Relaxed crystal structures

Fe5F14 (Cmmm), relaxed in r2SCAN+U:
{"group": "Cmmm", "cell": {"a": 7.511, "b": 7.717, "c": 10.231}, "sites": [["Fe", "2a", 0, 0, 0], ["Fe", "8o", 0.25, 0, 0.3159], ["F", "8o", 0.1852, 0, 0.1335], ["F", "4k", 0, 0, 0.3599], ["F", "4l", 0, 0.5, 0.2713], ["F", "4h", 0.3072, 0, 0.5], ["F", "8m", 0.25, 0.25, 0.3158]]}

Fe5F14 (C2), relaxed in r2SCAN+U:
{"group": "C2", "cell": {"a": 19.95, "b": 5.385, "c": 5.122, "beta": 90.14}, "sites": [["Fe", "2a", 0, 0, 0], ["Fe", "4c", 0.1568, 0.2665, 0.7485], ["Fe", "4c", 0.1574, 0.7656, 0.2484], ["F", "4c", 0.0651, 0.2322, 0.8587], ["F", "4c", 0.0652, 0.7606, 0.1354], ["F", "4c", 0.1361, 0.5613, 0.5484], ["F", "4c", 0.1366, 0.0621, 0.4473], ["F", "4c", 0.176, 0.4703, 0.0494], ["F", "4c", 0.1782, 0.9711, 0.9483], ["F", "4c", 0.2499, 0.2864, 0.6425]]}

ZnFe4F14 (C2), relaxed in r2SCAN+U:
{"group": "C2", "cell": {"a": 19.617, "b": 5.348, "c": 5.266, "beta": 89.73}, "sites": [["Zn", "2a", 0, 0, 0], ["Fe", "4c", 0.1537, 0.2639, 0.7482], ["Fe", "4c", 0.154, 0.7642, 0.2502], ["F", "4c", 0.058, 0.2251, 0.8209], ["F", "4c", 0.0579, 0.7747, 0.177], ["F", "4c", 0.1373, 0.5615, 0.5487], ["F", "4c", 0.1407, 0.0647, 0.4471], ["F", "4c", 0.1664, 0.4674, 0.0476], ["F", "4c", 0.1705, 0.9665, 0.9496], ["F", "4c", 0.25, 0.2788, 0.6717]]}

FeF3 (R32), relaxed in r2SCAN+U:
{"group": "R32", "cell": {"a": 5.362, "c": 34.956}, "sites": [["Fe", "3a", 0, 0, 0], ["Fe", "6c", 0, 0, 0.2683], ["Fe", "6c", 0, 0, 0.4608], ["F", "18f", 0.3336, 0.1957, 0.0325], ["F", "18f", 1.0007, 0.435, 0.0965], ["F", "9e", 0.7351, 0, 0.5]]}

Fe5F14 (P-1), relaxed in r2SCAN+U:
{"group": "P-1", "cell": {"a": 4.935, "b": 5.467, "c": 9.259, "alpha": 92.03, "beta": 106.73, "gamma": 90.58}, "sites": [["Fe", "1a", 0, 0, 0], ["Fe", "2i", 0.365, 0.8013, 0.7058], ["Fe", "2i", 0.8523, 0.3079, 0.7008], ["F", "2i", 0.5161, 0.0954, 0.6456], ["F", "2i", 0.1935, 0.509, 0.7553], ["F", "2i", 0.0851, 1.0022, 0.7715], ["F", "2i", 0.6374, 0.5977, 0.6456], ["F", "2i", 0.6265, 0.8416, 0.901], ["F", "2i", 0.1156, 0.7582, 0.5004], ["F", "2i", 0.8348, 0.3143, 0.9008]]}

FeF3 (Amm2), relaxed in r2SCAN+U:
{"group": "Amm2", "cell": {"a": 10.126, "b": 7.415, "c": 7.606}, "sites": [["Fe", "2a", 0, 0, 0.059], ["Fe", "8f", 0.3136, 0.2496, -0.0164], ["F", "2a", 0, 0, 0.2907], ["F", "8f", 0.1292, 0.1792, -0.0067], ["F", "4c", 0.358, 0, 0.027], ["F", "4c", 0.2722, 0, 0.4434], ["F", "4e", 0.5, 0.3038, -0.026], ["F", "8f", 0.3126, 0.294, 0.2336]]}
